Relaxed structures: P63/mmc AlTi4N3(0001) on Pm-3m YAg(111)

3 cells of AlTi4N3(0001) on 1 of YAg(111), with [01-10] along [10-1]; the film is strained by −1.0% and −1.0% in the plane and +0.8% along its normal. The learned potential PET-MAD placed the film on the substrate, for up to three pairs of terminations. DFT then relaxed up to 6 Å on each side of the interface, with the rest of the substrate held and the rest of the film rigid, and the same atoms of each slab alone.

The interface (6 Ag, 3 Al, 9 N, 12 Ti and 6 Y atoms), relaxed in r2SCAN+rVV10:
36
Lattice="5.1053 0 0 -2.5527 4.4213 0 0 0 35.84" pbc="T T F"
Y 5.094 0.003 6.585
Ag -0.011 2.949 7.614
Y 2.546 1.473 8.569
Ag 5.099 0.002 9.556
Y 0.001 2.947 10.649
Ag 2.553 1.474 11.707
Y 0 0 12.749
Ag 0.011 2.951 13.68
Y 2.552 1.482 14.728
Y 0.001 2.966 16.869
Ag 0.004 0.022 17.34
Ag 2.558 1.498 17.604
Ti 3.412 0.019 19.802
Ti 0.838 1.512 19.804
Ti -1.685 2.996 19.799
N 1.706 0.038 20.939
N -0.855 1.505 20.94
N 1.707 2.973 20.939
Ti 0.001 0.03 22.167
Ti 2.558 1.506 22.151
Ti 0.002 2.983 22.157
N 3.406 0.033 23.427
N 0.852 1.505 23.425
N -1.701 2.981 23.426
Ti 1.7 0.03 24.679
Ti -0.852 1.504 24.679
Ti 1.7 2.977 24.679
N 0.002 0.03 25.884
N 2.555 1.503 25.884
N 0.002 2.977 25.884
Ti 3.406 0.028 27.047
Ti 0.854 1.502 27.047
Ti -1.699 2.976 27.047
Al 1.711 0.024 29.276
Al -0.842 1.498 29.276
Al 1.711 2.972 29.276

The strained slab of P63/mmc AlTi4N3(0001) alone (3 Al, 9 N and 12 Ti atoms), relaxed in r2SCAN+rVV10:
24
Lattice="5.1053 0 0 -2.5527 4.4213 0 0 0 23.04" pbc="T T F"
Ti 3.405 0.033 6.799
Ti 0.852 1.507 6.799
Ti -1.701 2.981 6.799
N 1.703 0.034 7.931
N -0.85 1.508 7.931
N 1.703 2.981 7.931
Ti 0.003 0.036 9.149
Ti 2.555 1.51 9.149
Ti 0.003 2.983 9.149
N 3.406 0.036 10.423
N 0.853 1.509 10.423
N -1.7 2.983 10.423
Ti 1.702 0.034 11.669
Ti -0.851 1.508 11.669
Ti 1.702 2.982 11.669
N 0.004 0.034 12.875
N 2.556 1.508 12.875
N 0.004 2.982 12.875
Ti 3.408 0.033 14.038
Ti 0.855 1.506 14.038
Ti -1.697 2.98 14.038
Al 1.713 0.029 16.267
Al -0.84 1.502 16.267
Al 1.713 2.976 16.267

The interface (6 Ag, 3 Al, 9 N, 12 Ti and 6 Y atoms), relaxed in r2SCAN+rVV10:
36
Lattice="5.1053 0 0 -2.5527 4.4213 0 0 0 35.84" pbc="T T F"
Ag 0.001 2.954 6.623
Y 2.552 1.475 7.342
Ag 5.102 0 8.384
Y -0.002 2.948 9.469
Ag 2.548 1.476 10.409
Y 0 0 11.504
Ag 0 2.948 12.546
Y 2.556 1.472 13.711
Ag 2.553 4.415 14.359
Y -0.008 2.952 15.758
Y 5.096 0.001 17.224
Ag 2.532 1.497 17.317
Ti 3.135 0.038 19.726
Ti 0.589 1.526 19.747
Ti 3.151 2.996 19.773
N 1.434 0.052 20.901
N 3.99 1.503 20.889
N 1.446 2.993 20.89
Ti 4.838 0.046 22.112
Ti 2.291 1.515 22.103
Ti -0.256 2.99 22.112
N 3.138 0.044 23.379
N 0.588 1.52 23.378
N 3.142 2.986 23.378
Ti 1.435 0.042 24.63
Ti 3.988 1.515 24.63
Ti 1.435 2.989 24.63
N 4.843 0.041 25.836
N 2.29 1.515 25.836
N -0.263 2.989 25.836
Ti 3.141 0.04 26.999
Ti 0.589 1.514 26.999
Ti 3.142 2.987 26.999
Al 1.446 0.036 29.228
Al 3.999 1.51 29.228
Al 1.446 2.983 29.228

The interface (6 Ag, 3 Al, 9 N, 12 Ti and 6 Y atoms), relaxed in r2SCAN+rVV10:
36
Lattice="5.1053 0 0 -2.5527 4.4213 0 0 0 35.84" pbc="T T F"
Ag 0.001 2.954 6.94
Y 2.552 1.475 7.659
Ag 5.102 0 8.701
Y -0.002 2.948 9.786
Ag 2.548 1.476 10.726
Y 0 0 11.821
Ag 0 2.948 12.863
Y 2.569 1.47 13.957
Ag -2.528 4.413 14.721
Y 0.013 2.955 16.036
Ag 2.566 1.487 17.196
Y 0.015 0.013 17.692
Al 2.621 0.009 19.484
Al 1.26 2.181 19.484
Al -1.283 2.273 19.483
Ti 0.014 0.017 21.371
Ti 2.568 1.49 21.773
Ti 0.015 2.964 21.767
N 1.694 0.017 22.833
N -0.821 1.471 22.834
N 1.728 2.988 22.834
Ti 3.45 0.018 24.046
Ti 0.854 1.468 24.045
Ti -1.7 2.993 24.045
N 0.018 0.021 25.311
N 2.57 1.495 25.311
N 0.018 2.968 25.311
Ti 1.716 0.021 26.56
Ti -0.836 1.495 26.56
Ti 1.716 2.969 26.56
N 3.418 0.021 27.799
N 0.865 1.495 27.799
N -1.688 2.969 27.799
Ti 0.012 0.018 28.951
Ti 2.565 1.492 28.951
Ti 0.012 2.966 28.951

The strained slab of P63/mmc AlTi4N3(0001) alone (3 Al, 9 N and 12 Ti atoms), relaxed in r2SCAN+rVV10:
24
Lattice="5.1053 0 0 -2.5527 4.4213 0 0 0 23.04" pbc="T T F"
Al 3.423 0.019 6.76
Al 0.871 1.493 6.76
Al -1.682 2.966 6.76
Ti 0.02 0.018 8.989
Ti 2.572 1.492 8.989
Ti 0.02 2.966 8.989
N 1.723 0.022 10.161
N -0.829 1.496 10.161
N 1.723 2.97 10.161
Ti 3.425 0.022 11.372
Ti 0.872 1.496 11.372
Ti -1.681 2.97 11.372
N 0.022 0.023 12.627
N 2.575 1.497 12.627
N 0.022 2.971 12.627
Ti 1.721 0.024 13.876
Ti -0.832 1.498 13.876
Ti 1.721 2.971 13.876
N 3.422 0.024 15.116
N 0.869 1.497 15.116
N -1.683 2.971 15.116
Ti 0.017 0.021 16.268
Ti 2.569 1.494 16.268
Ti 0.017 2.968 16.268
